Relaxed structures from a DFT study of S at the Σ11 (113)[1-10] symmetric tilt grain boundary in fcc Ir

They can include metastable forms and reference structures, such as a clean host or a free molecule. Learned potentials proposed many of the starting structures, and made any amorphous part.

A periodic cell (153 Ir and 1 S atoms), relaxed in r2SCAN with the first 21 atoms held:
154
Lattice="9.5158 -4.5086 0 0 9.0173 0 0 0 25.7641" pbc="T T T"
Ir 7.477 -2.276 0
Ir 0.68 2.233 0
Ir 3.399 2.233 0
Ir 6.117 2.233 0
Ir 8.836 2.233 0
Ir 2.039 6.741 0
Ir 4.758 6.741 0
Ir 2.039 0.203 1.291
Ir 4.758 0.203 1.291
Ir 7.477 0.203 1.291
Ir 0.68 4.712 1.291
Ir 3.399 4.712 1.291
Ir 6.117 4.712 1.291
Ir 8.836 4.712 1.291
Ir 2.039 0.203 24.473
Ir 4.758 0.203 24.473
Ir 7.477 0.203 24.473
Ir 0.68 4.712 24.473
Ir 3.399 4.712 24.473
Ir 6.117 4.712 24.473
Ir 8.836 4.712 24.473
Ir 6.121 -1.837 2.345
Ir 8.837 -1.839 2.342
Ir 2.042 2.67 2.342
Ir 4.762 2.67 2.34
Ir 7.478 2.671 2.345
Ir 0.681 7.179 2.342
Ir 3.402 7.178 2.342
Ir 0.679 0.621 3.555
Ir 3.398 0.621 3.555
Ir 6.116 0.621 3.557
Ir 8.835 0.622 3.558
Ir 2.038 5.131 3.558
Ir 4.756 5.13 3.558
Ir 7.476 5.129 3.557
Ir 4.757 -1.436 4.694
Ir 7.483 -1.435 4.706
Ir 0.681 3.072 4.691
Ir 3.395 3.073 4.691
Ir 6.109 3.074 4.706
Ir 8.837 3.073 4.694
Ir 2.039 7.582 4.696
Ir 8.839 -3.482 5.862
Ir 2.041 1.026 5.866
Ir 4.757 1.025 5.861
Ir 7.479 1.028 5.865
Ir 0.682 5.533 5.866
Ir 3.398 5.533 5.866
Ir 6.118 5.538 5.865
Ir 3.397 -1.026 7.017
Ir 6.113 -1.022 7.013
Ir 8.83 -1.022 7.012
Ir 2.038 3.485 7.019
Ir 4.761 3.486 7.011
Ir 7.478 3.487 7.011
Ir 0.679 7.991 7.016
Ir 7.479 -3.066 8.185
Ir 0.686 1.439 8.188
Ir 3.394 1.439 8.189
Ir 6.116 1.442 8.185
Ir 8.839 1.443 8.191
Ir 2.042 5.942 8.203
Ir 4.756 5.951 8.192
Ir 2.041 -0.619 9.327
Ir 4.76 -0.61 9.319
Ir 7.475 -0.609 9.317
Ir 0.678 3.87 9.3
Ir 3.403 3.87 9.302
Ir 6.123 3.899 9.317
Ir 8.836 3.901 9.318
Ir 6.118 -2.659 10.538
Ir 8.859 -2.648 10.538
Ir 7.474 1.85 10.536
Ir 2.039 1.856 10.548
Ir 4.733 1.86 10.537
Ir 0.646 6.349 10.535
Ir 3.426 6.342 10.538
Ir 0.663 -0.173 11.595
Ir 3.414 -0.175 11.597
Ir 6.12 -0.184 11.588
Ir 8.815 -0.223 11.593
Ir 4.783 4.285 11.592
Ir 7.475 4.324 11.589
S 2.027 4.891 11.794
Ir 4.773 -2.228 12.892
Ir 7.475 -2.234 12.885
Ir 0.657 2.234 12.884
Ir 3.427 2.237 12.883
Ir 6.124 2.275 12.884
Ir 8.824 2.28 12.893
Ir 2.041 6.91 12.907
Ir 2.04 4.267 14.072
Ir 0.667 -0.194 14.193
Ir 3.418 -0.194 14.193
Ir 6.118 -0.2 14.176
Ir 8.851 -0.205 14.162
Ir 4.747 4.303 14.16
Ir 7.48 4.31 14.176
Ir 6.119 -2.669 15.226
Ir 8.832 -2.655 15.243
Ir 7.476 1.839 15.225
Ir 2.039 1.851 15.202
Ir 4.764 1.854 15.243
Ir 0.676 6.353 15.233
Ir 3.404 6.351 15.233
Ir 2.041 -0.614 16.441
Ir 4.762 -0.616 16.445
Ir 7.476 -0.614 16.439
Ir 0.689 3.894 16.438
Ir 3.394 3.894 16.437
Ir 6.12 3.894 16.44
Ir 8.836 3.893 16.445
Ir 7.478 -3.07 17.58
Ir 0.682 1.44 17.579
Ir 3.397 1.44 17.578
Ir 6.118 1.439 17.58
Ir 8.839 1.439 17.572
Ir 2.039 5.947 17.573
Ir 4.757 5.947 17.573
Ir 3.399 -1.022 18.749
Ir 8.84 -1.021 18.741
Ir 2.04 3.487 18.744
Ir 4.754 3.488 18.74
Ir 7.477 3.485 18.749
Ir 0.681 7.995 18.749
Ir 6.119 -1.023 18.75
Ir 8.838 -3.481 19.901
Ir 2.041 1.028 19.9
Ir 4.76 1.028 19.901
Ir 7.48 1.027 19.898
Ir 0.682 5.537 19.898
Ir 3.4 5.537 19.899
Ir 6.119 5.535 19.898
Ir 4.761 -1.437 21.069
Ir 7.482 -1.436 21.066
Ir 0.683 3.071 21.07
Ir 3.4 3.072 21.069
Ir 6.117 3.073 21.066
Ir 8.837 3.072 21.069
Ir 2.041 7.58 21.071
Ir 0.681 0.62 22.207
Ir 3.4 0.62 22.208
Ir 6.117 0.619 22.207
Ir 8.837 0.62 22.207
Ir 2.04 5.128 22.206
Ir 4.759 5.129 22.207
Ir 7.479 5.129 22.207
Ir 6.12 -1.838 23.423
Ir 8.838 -1.837 23.421
Ir 2.042 2.671 23.422
Ir 4.761 2.671 23.421
Ir 7.478 2.67 23.423
Ir 0.681 7.178 23.422
Ir 3.401 7.179 23.422

A periodic cell (153 Ir and 1 S atoms), relaxed in r2SCAN with the first 21 atoms held:
154
Lattice="9.5158 -4.5086 0 0 9.0173 0 0 0 25.7641" pbc="T T T"
Ir 7.477 -2.276 0
Ir 0.68 2.233 0
Ir 3.399 2.233 0
Ir 6.117 2.233 0
Ir 8.836 2.233 0
Ir 2.039 6.741 0
Ir 4.758 6.741 0
Ir 2.039 0.203 1.291
Ir 4.758 0.203 1.291
Ir 7.477 0.203 1.291
Ir 0.68 4.712 1.291
Ir 3.399 4.712 1.291
Ir 6.117 4.712 1.291
Ir 8.836 4.712 1.291
Ir 2.039 0.203 24.473
Ir 4.758 0.203 24.473
Ir 7.477 0.203 24.473
Ir 0.68 4.712 24.473
Ir 3.399 4.712 24.473
Ir 6.117 4.712 24.473
Ir 8.836 4.712 24.473
Ir 6.121 -1.838 2.342
Ir 8.839 -1.838 2.344
Ir 2.041 2.671 2.34
Ir 4.76 2.671 2.341
Ir 7.478 2.671 2.342
Ir 0.681 7.179 2.342
Ir 3.4 7.179 2.343
Ir 0.677 0.622 3.554
Ir 3.398 0.622 3.554
Ir 6.118 0.622 3.552
Ir 8.834 0.623 3.555
Ir 2.038 5.131 3.557
Ir 4.756 5.131 3.555
Ir 7.477 5.131 3.555
Ir 4.758 -1.435 4.691
Ir 7.477 -1.434 4.692
Ir 0.679 3.075 4.691
Ir 3.399 3.074 4.693
Ir 6.115 3.075 4.692
Ir 8.832 3.073 4.691
Ir 2.038 7.581 4.691
Ir 8.839 -3.48 5.865
Ir 2.042 1.028 5.856
Ir 4.758 1.028 5.857
Ir 7.472 1.03 5.87
Ir 0.68 5.536 5.861
Ir 3.4 5.535 5.864
Ir 6.119 5.537 5.863
Ir 3.4 -1.021 7.012
Ir 6.114 -1.02 7.009
Ir 8.833 -1.018 7.013
Ir 2.039 3.488 7.013
Ir 4.758 3.49 7.014
Ir 7.476 3.493 7.01
Ir 0.68 7.996 7.005
Ir 7.478 -3.067 8.184
Ir 0.668 1.44 8.162
Ir 3.399 1.446 8.179
Ir 6.125 1.442 8.169
Ir 8.834 1.44 8.179
Ir 2.039 5.949 8.181
Ir 4.762 5.952 8.184
Ir 2.038 -0.619 9.305
Ir 4.758 -0.612 9.322
Ir 7.472 -0.621 9.332
Ir 0.681 3.896 9.323
Ir 3.408 3.883 9.346
Ir 6.119 3.896 9.328
Ir 8.839 3.884 9.322
Ir 6.125 -2.651 10.537
Ir 8.828 -2.659 10.527
Ir 7.475 1.847 10.535
Ir 2.014 1.859 10.462
Ir 4.791 1.864 10.506
Ir 3.403 6.338 10.526
Ir 0.669 6.363 10.519
Ir 0.678 -0.2 11.577
Ir 3.387 -0.195 11.562
Ir 6.104 -0.174 11.594
Ir 8.846 -0.199 11.595
Ir 4.753 4.327 11.605
Ir 7.477 4.315 11.592
Ir 2.045 4.353 11.592
Ir 4.766 -2.235 12.881
Ir 7.489 -2.231 12.88
S 3.038 1.668 12.929
Ir 0.757 2.24 12.874
Ir 6.137 2.299 12.878
Ir 8.842 2.277 12.88
Ir 2.03 6.776 12.878
Ir 0.678 -0.211 14.185
Ir 3.393 -0.226 14.207
Ir 6.111 -0.182 14.169
Ir 8.85 -0.208 14.169
Ir 2.048 4.35 14.168
Ir 4.759 4.323 14.157
Ir 7.481 4.309 14.171
Ir 6.129 -2.656 15.226
Ir 8.829 -2.665 15.237
Ir 7.478 1.842 15.225
Ir 3.406 6.326 15.239
Ir 0.67 6.356 15.242
Ir 2.021 1.855 15.287
Ir 4.797 1.857 15.254
Ir 4.759 -0.619 16.444
Ir 7.473 -0.626 16.432
Ir 0.683 3.888 16.439
Ir 3.409 3.877 16.418
Ir 6.12 3.891 16.435
Ir 8.839 3.88 16.441
Ir 2.036 -0.625 16.461
Ir 7.478 -3.072 17.58
Ir 0.668 1.435 17.601
Ir 3.398 1.441 17.583
Ir 6.124 1.437 17.592
Ir 8.834 1.434 17.582
Ir 2.039 5.944 17.581
Ir 4.762 5.946 17.579
Ir 8.836 -1.021 18.75
Ir 4.759 3.485 18.749
Ir 3.401 -1.025 18.751
Ir 6.117 -1.024 18.756
Ir 2.04 3.483 18.75
Ir 7.478 3.488 18.753
Ir 0.682 7.99 18.759
Ir 8.839 -3.484 19.899
Ir 2.042 1.023 19.906
Ir 4.759 1.025 19.905
Ir 7.473 1.026 19.893
Ir 0.68 5.533 19.902
Ir 3.4 5.531 19.899
Ir 6.12 5.534 19.898
Ir 4.761 -1.439 21.073
Ir 7.48 -1.437 21.072
Ir 0.682 3.071 21.072
Ir 3.401 3.069 21.07
Ir 6.118 3.072 21.072
Ir 8.835 3.069 21.074
Ir 2.04 7.578 21.073
Ir 0.68 0.618 22.209
Ir 3.4 0.62 22.209
Ir 6.12 0.62 22.21
Ir 8.836 0.62 22.208
Ir 2.04 5.128 22.207
Ir 4.758 5.128 22.208
Ir 7.478 5.129 22.208
Ir 6.12 -1.839 23.421
Ir 8.839 -1.837 23.421
Ir 2.041 2.67 23.423
Ir 4.76 2.67 23.423
Ir 7.477 2.671 23.422
Ir 0.68 7.179 23.422
Ir 3.401 7.179 23.421

A periodic cell (153 Ir and 1 S atoms), relaxed in r2SCAN with the first 21 atoms held:
154
Lattice="9.5158 -4.5086 0 0 9.0173 0 0 0 25.7641" pbc="T T T"
Ir 7.477 -2.276 0
Ir 0.68 2.233 0
Ir 3.399 2.233 0
Ir 6.117 2.233 0
Ir 8.836 2.233 0
Ir 2.039 6.741 0
Ir 4.758 6.741 0
Ir 2.039 0.203 1.291
Ir 4.758 0.203 1.291
Ir 7.477 0.203 1.291
Ir 0.68 4.712 1.291
Ir 3.399 4.712 1.291
Ir 6.117 4.712 1.291
Ir 8.836 4.712 1.291
Ir 2.039 0.203 24.473
Ir 4.758 0.203 24.473
Ir 7.477 0.203 24.473
Ir 0.68 4.712 24.473
Ir 3.399 4.712 24.473
Ir 6.117 4.712 24.473
Ir 8.836 4.712 24.473
Ir 6.12 -1.838 2.338
Ir 8.839 -1.837 2.34
Ir 2.042 2.669 2.341
Ir 4.76 2.671 2.341
Ir 7.478 2.67 2.338
Ir 0.682 7.178 2.338
Ir 3.401 7.178 2.34
Ir 0.678 0.621 3.553
Ir 3.397 0.621 3.553
Ir 6.11 0.621 3.561
Ir 8.837 0.62 3.553
Ir 2.039 5.129 3.556
Ir 4.756 5.128 3.553
Ir 7.483 5.13 3.561
Ir 4.755 -1.437 4.684
Ir 7.474 -1.434 4.689
Ir 0.68 3.073 4.693
Ir 3.398 3.073 4.693
Ir 6.118 3.074 4.689
Ir 8.837 3.071 4.685
Ir 2.038 7.58 4.692
Ir 8.832 -3.482 5.852
Ir 2.041 1.03 5.863
Ir 4.764 1.027 5.853
Ir 7.479 1.029 5.858
Ir 0.68 5.535 5.86
Ir 3.401 5.534 5.86
Ir 6.118 5.538 5.858
Ir 3.394 -1.019 7.005
Ir 6.113 -1.031 7.012
Ir 8.836 -1.022 7.012
Ir 2.038 3.482 7.036
Ir 4.755 3.487 7.012
Ir 7.478 3.478 7.012
Ir 0.681 7.998 7.005
Ir 7.479 -3.066 8.176
Ir 0.685 1.446 8.178
Ir 3.395 1.445 8.178
Ir 6.116 1.442 8.177
Ir 8.836 1.447 8.178
Ir 2.041 5.939 8.182
Ir 4.759 5.955 8.178
Ir 2.04 -0.633 9.285
Ir 4.742 -0.596 9.302
Ir 7.477 -0.613 9.317
Ir 0.681 3.891 9.316
Ir 3.399 3.89 9.315
Ir 6.119 3.895 9.316
Ir 8.854 3.912 9.303
Ir 6.101 -2.665 10.538
Ir 8.789 -2.655 10.496
Ir 7.489 1.845 10.539
Ir 4.801 1.854 10.496
Ir 0.669 6.355 10.542
Ir 3.406 6.354 10.542
S 2.041 1.61 11.248
Ir 0.65 -0.212 11.575
Ir 3.427 -0.213 11.575
Ir 6.112 -0.203 11.585
Ir 8.848 -0.213 11.572
Ir 2.039 4.334 11.568
Ir 4.745 4.296 11.572
Ir 7.481 4.306 11.585
Ir 4.776 -2.25 12.897
Ir 7.482 -2.22 12.889
Ir 0.624 2.307 12.93
Ir 3.459 2.306 12.931
Ir 6.117 2.287 12.89
Ir 8.824 2.257 12.897
Ir 2.042 6.787 12.894
Ir 0.679 -0.211 14.176
Ir 3.404 -0.21 14.177
Ir 6.12 -0.196 14.173
Ir 8.831 -0.193 14.176
Ir 2.041 4.318 14.184
Ir 4.768 4.315 14.175
Ir 7.479 4.313 14.173
Ir 6.123 -2.658 15.237
Ir 2.04 1.835 15.244
Ir 7.473 1.851 15.237
Ir 0.679 6.348 15.224
Ir 3.401 6.348 15.223
Ir 8.825 -2.674 15.258
Ir 4.771 1.834 15.258
Ir 2.041 -0.618 16.443
Ir 4.761 -0.617 16.445
Ir 7.48 -0.611 16.446
Ir 0.681 3.891 16.446
Ir 3.4 3.892 16.446
Ir 6.118 3.898 16.445
Ir 8.836 3.891 16.445
Ir 7.474 -3.067 17.589
Ir 0.679 1.439 17.582
Ir 3.4 1.438 17.582
Ir 6.122 1.442 17.59
Ir 8.837 1.439 17.583
Ir 4.758 5.948 17.582
Ir 2.04 5.95 17.582
Ir 3.398 -1.022 18.752
Ir 6.117 -1.022 18.753
Ir 8.838 -1.024 18.753
Ir 2.04 3.487 18.752
Ir 4.758 3.485 18.753
Ir 7.478 3.486 18.753
Ir 0.681 7.995 18.751
Ir 8.838 -3.482 19.904
Ir 2.04 1.028 19.903
Ir 4.759 1.026 19.904
Ir 7.478 1.027 19.904
Ir 0.682 5.537 19.902
Ir 3.4 5.537 19.901
Ir 6.12 5.536 19.902
Ir 4.761 -1.438 21.073
Ir 7.479 -1.437 21.073
Ir 0.682 3.072 21.072
Ir 3.4 3.072 21.072
Ir 6.119 3.072 21.073
Ir 8.838 3.071 21.073
Ir 2.041 7.582 21.07
Ir 0.68 0.62 22.209
Ir 3.4 0.62 22.21
Ir 6.119 0.62 22.209
Ir 8.838 0.62 22.21
Ir 2.039 5.129 22.209
Ir 4.758 5.129 22.21
Ir 7.476 5.128 22.21
Ir 6.119 -1.838 23.424
Ir 8.838 -1.838 23.424
Ir 2.042 2.67 23.423
Ir 4.759 2.67 23.423
Ir 7.479 2.671 23.424
Ir 0.682 7.179 23.423
Ir 3.4 7.179 23.422

A periodic cell (153 Ir and 1 S atoms), relaxed in r2SCAN with the first 21 atoms held:
154
Lattice="9.5158 -4.5086 0 0 9.0173 0 0 0 25.7641" pbc="T T T"
Ir 7.477 -2.276 0
Ir 0.68 2.233 0
Ir 3.399 2.233 0
Ir 6.117 2.233 0
Ir 8.836 2.233 0
Ir 2.039 6.741 0
Ir 4.758 6.741 0
Ir 2.039 0.203 1.291
Ir 4.758 0.203 1.291
Ir 7.477 0.203 1.291
Ir 0.68 4.712 1.291
Ir 3.399 4.712 1.291
Ir 6.117 4.712 1.291
Ir 8.836 4.712 1.291
Ir 2.039 0.203 24.473
Ir 4.758 0.203 24.473
Ir 7.477 0.203 24.473
Ir 0.68 4.712 24.473
Ir 3.399 4.712 24.473
Ir 6.117 4.712 24.473
Ir 8.836 4.712 24.473
Ir 6.122 -1.84 2.341
Ir 2.043 2.67 2.343
Ir 4.76 2.669 2.34
Ir 7.482 2.668 2.334
Ir 0.683 7.181 2.343
Ir 3.402 7.176 2.341
Ir 8.843 -1.837 2.35
Ir 0.681 0.623 3.555
Ir 3.395 0.62 3.557
Ir 6.113 0.622 3.552
Ir 8.833 0.626 3.554
Ir 2.038 5.13 3.557
Ir 4.756 5.13 3.559
Ir 7.475 5.134 3.557
Ir 4.757 -1.436 4.695
Ir 7.474 -1.439 4.694
Ir 0.671 3.074 4.681
Ir 3.402 3.078 4.695
Ir 6.128 3.07 4.674
Ir 8.833 3.073 4.694
Ir 2.036 7.583 4.695
Ir 4.761 1.02 5.85
Ir 8.844 -3.486 5.87
Ir 2.042 1.03 5.869
Ir 7.476 1.02 5.867
Ir 0.68 5.54 5.864
Ir 3.386 5.537 5.883
Ir 6.117 5.533 5.863
Ir 3.394 -1.038 7.01
Ir 6.125 -1.011 7.008
Ir 8.837 -1.021 7.019
Ir 1.996 3.5 7
Ir 4.763 3.491 6.994
Ir 7.49 3.486 7.005
Ir 0.675 8.009 7.016
Ir 7.48 -3.068 8.192
Ir 3.387 1.43 8.192
Ir 6.135 1.428 8.18
Ir 8.842 1.441 8.189
Ir 0.683 1.466 8.202
Ir 2.033 5.957 8.194
Ir 4.748 5.99 8.186
S 3.846 3.528 9.137
Ir 2.05 -0.613 9.325
Ir 4.768 -0.626 9.329
Ir 7.465 -0.617 9.329
Ir 0.67 3.9 9.332
Ir 6.149 3.904 9.327
Ir 8.857 3.892 9.327
Ir 6.092 -2.672 10.543
Ir 8.829 -2.665 10.547
Ir 7.491 1.837 10.545
Ir 0.698 6.33 10.532
Ir 1.996 1.845 10.581
Ir 4.755 1.842 10.566
Ir 3.384 6.365 10.556
Ir 0.677 -0.214 11.599
Ir 3.401 -0.179 11.602
Ir 6.125 -0.212 11.599
Ir 8.831 -0.2 11.599
Ir 2.055 4.319 11.584
Ir 4.744 4.348 11.628
Ir 7.476 4.304 11.594
Ir 4.757 -2.223 12.886
Ir 7.472 -2.231 12.89
Ir 0.669 2.28 12.889
Ir 3.389 2.292 12.862
Ir 6.123 2.276 12.884
Ir 8.844 2.285 12.88
Ir 2.04 6.793 12.886
Ir 0.679 -0.205 14.179
Ir 3.399 -0.209 14.177
Ir 6.118 -0.201 14.178
Ir 8.838 -0.204 14.178
Ir 2.038 4.302 14.173
Ir 4.754 4.298 14.183
Ir 7.477 4.308 14.175
Ir 6.117 -2.67 15.233
Ir 8.834 -2.671 15.228
Ir 2.035 1.838 15.227
Ir 4.758 1.838 15.227
Ir 7.477 1.841 15.225
Ir 0.676 6.346 15.231
Ir 3.395 6.349 15.228
Ir 2.038 -0.619 16.442
Ir 4.757 -0.618 16.44
Ir 7.475 -0.618 16.444
Ir 0.678 3.89 16.444
Ir 3.396 3.896 16.43
Ir 6.117 3.89 16.441
Ir 8.834 3.89 16.445
Ir 7.475 -3.071 17.581
Ir 0.678 1.438 17.578
Ir 3.396 1.44 17.578
Ir 6.115 1.439 17.578
Ir 8.833 1.438 17.579
Ir 2.037 5.947 17.581
Ir 4.756 5.948 17.58
Ir 8.835 -1.025 18.75
Ir 2.039 3.483 18.748
Ir 4.755 3.484 18.745
Ir 3.398 -1.024 18.75
Ir 6.116 -1.025 18.75
Ir 7.475 3.483 18.752
Ir 0.679 7.992 18.751
Ir 8.837 -3.483 19.9
Ir 2.04 1.026 19.9
Ir 4.758 1.026 19.899
Ir 7.476 1.026 19.899
Ir 0.68 5.534 19.9
Ir 3.399 5.534 19.9
Ir 6.117 5.533 19.9
Ir 4.759 -1.438 21.071
Ir 7.478 -1.437 21.07
Ir 0.68 3.07 21.072
Ir 3.4 3.071 21.07
Ir 6.119 3.071 21.072
Ir 8.838 3.071 21.071
Ir 2.041 7.58 21.069
Ir 0.68 0.619 22.208
Ir 3.399 0.619 22.207
Ir 6.118 0.619 22.207
Ir 8.837 0.619 22.207
Ir 2.04 5.127 22.208
Ir 4.759 5.128 22.207
Ir 7.477 5.128 22.207
Ir 6.118 -1.838 23.421
Ir 8.837 -1.839 23.422
Ir 2.041 2.67 23.421
Ir 4.76 2.67 23.422
Ir 7.478 2.67 23.423
Ir 0.681 7.179 23.421
Ir 3.399 7.178 23.423

A periodic cell (154 Ir and 1 S atoms), relaxed in r2SCAN with the first 21 atoms held:
155
Lattice="9.5158 -4.5086 0 0 9.0173 0 0 0 25.7641" pbc="T T T"
Ir 7.477 -2.276 0
Ir 0.68 2.233 0
Ir 3.399 2.233 0
Ir 6.117 2.233 0
Ir 8.836 2.233 0
Ir 2.039 6.741 0
Ir 4.758 6.741 0
Ir 2.039 0.203 1.291
Ir 4.758 0.203 1.291
Ir 7.477 0.203 1.291
Ir 0.68 4.712 1.291
Ir 3.399 4.712 1.291
Ir 6.117 4.712 1.291
Ir 8.836 4.712 1.291
Ir 2.039 0.203 24.473
Ir 4.758 0.203 24.473
Ir 7.477 0.203 24.473
Ir 0.68 4.712 24.473
Ir 3.399 4.712 24.473
Ir 6.117 4.712 24.473
Ir 8.836 4.712 24.473
Ir 6.119 -1.838 2.334
Ir 8.838 -1.838 2.336
Ir 2.041 2.671 2.335
Ir 4.76 2.67 2.333
Ir 7.478 2.671 2.336
Ir 0.681 7.179 2.335
Ir 3.4 7.18 2.336
Ir 0.678 0.623 3.547
Ir 3.396 0.624 3.545
Ir 6.115 0.623 3.543
Ir 8.835 0.624 3.547
Ir 2.038 5.132 3.547
Ir 4.758 5.131 3.544
Ir 7.477 5.132 3.545
Ir 4.755 -1.434 4.677
Ir 7.474 -1.433 4.678
Ir 0.679 3.075 4.678
Ir 3.399 3.075 4.678
Ir 6.118 3.075 4.677
Ir 8.836 3.077 4.682
Ir 2.038 7.585 4.682
Ir 8.837 -3.477 5.848
Ir 2.04 1.031 5.847
Ir 4.759 1.03 5.844
Ir 7.479 1.03 5.847
Ir 0.681 5.538 5.845
Ir 3.399 5.54 5.847
Ir 6.118 5.54 5.845
Ir 3.397 -1.017 6.995
Ir 6.107 -1.018 6.981
Ir 8.83 -1.021 6.993
Ir 2.042 3.488 6.992
Ir 4.767 3.49 6.98
Ir 7.476 3.492 6.995
Ir 0.679 7.997 6.997
Ir 7.472 -3.065 8.16
Ir 0.68 1.438 8.156
Ir 3.403 1.444 8.16
Ir 6.113 1.446 8.159
Ir 8.833 1.441 8.16
Ir 2.043 5.95 8.16
Ir 4.762 5.955 8.16
Ir 2.047 -0.611 9.304
Ir 4.76 -0.606 9.3
Ir 7.463 -0.609 9.275
Ir 0.681 3.881 9.265
Ir 3.415 3.9 9.275
Ir 6.116 3.903 9.298
Ir 8.83 3.897 9.304
Ir 0.678 6.392 10.424
Ir 8.827 -2.678 10.49
Ir 6.111 -2.649 10.518
Ir 2.045 1.829 10.489
Ir 4.761 1.859 10.517
Ir 7.446 1.858 10.489
Ir 3.426 6.367 10.488
Ir 8.753 -0.284 11.541
Ir 2.118 4.225 11.54
Ir 0.679 -0.155 11.563
Ir 3.416 -0.171 11.569
Ir 6.11 -0.183 11.578
Ir 4.762 4.324 11.577
Ir 7.455 4.337 11.568
Ir 7.447 -2.263 12.88
Ir 4.761 -2.224 12.88
Ir 0.682 2.191 12.88
Ir 3.433 2.247 12.88
Ir 6.118 2.285 12.88
Ir 8.749 2.435 12.878
S 0.679 5.27 12.888
Ir 2.131 6.94 12.88
Ir 8.757 -0.293 14.225
Ir 0.682 -0.159 14.2
Ir 3.421 -0.175 14.194
Ir 6.114 -0.187 14.185
Ir 2.125 4.218 14.224
Ir 4.767 4.323 14.185
Ir 7.46 4.334 14.195
Ir 6.114 -2.652 15.244
Ir 4.763 1.857 15.245
Ir 8.83 -2.686 15.275
Ir 2.047 1.825 15.274
Ir 7.448 1.855 15.272
Ir 0.681 6.388 15.338
Ir 3.429 6.364 15.273
Ir 2.048 -0.613 16.459
Ir 4.761 -0.607 16.464
Ir 7.462 -0.609 16.488
Ir 0.681 3.879 16.498
Ir 3.415 3.898 16.489
Ir 6.118 3.902 16.464
Ir 8.83 3.895 16.46
Ir 7.473 -3.067 17.603
Ir 0.68 1.437 17.608
Ir 3.404 1.442 17.603
Ir 6.114 1.445 17.603
Ir 8.833 1.44 17.603
Ir 2.043 5.948 17.603
Ir 4.763 5.953 17.603
Ir 3.399 -1.018 18.769
Ir 6.109 -1.021 18.783
Ir 8.832 -1.025 18.771
Ir 2.045 3.485 18.772
Ir 4.769 3.488 18.782
Ir 7.478 3.489 18.769
Ir 0.68 7.994 18.767
Ir 8.838 -3.478 19.915
Ir 2.041 1.03 19.916
Ir 4.759 1.03 19.918
Ir 7.479 1.03 19.916
Ir 0.681 5.537 19.918
Ir 3.399 5.538 19.916
Ir 6.119 5.538 19.919
Ir 4.758 -1.436 21.086
Ir 7.478 -1.436 21.086
Ir 0.682 3.073 21.085
Ir 3.402 3.073 21.085
Ir 6.121 3.073 21.087
Ir 8.839 3.074 21.082
Ir 2.041 7.583 21.081
Ir 0.681 0.621 22.216
Ir 3.398 0.622 22.22
Ir 6.117 0.62 22.221
Ir 8.837 0.621 22.216
Ir 2.041 5.13 22.216
Ir 4.76 5.129 22.22
Ir 7.479 5.13 22.219
Ir 6.118 -1.838 23.429
Ir 8.838 -1.838 23.429
Ir 2.041 2.671 23.429
Ir 4.761 2.67 23.43
Ir 7.478 2.671 23.428
Ir 0.681 7.179 23.429
Ir 3.4 7.179 23.428
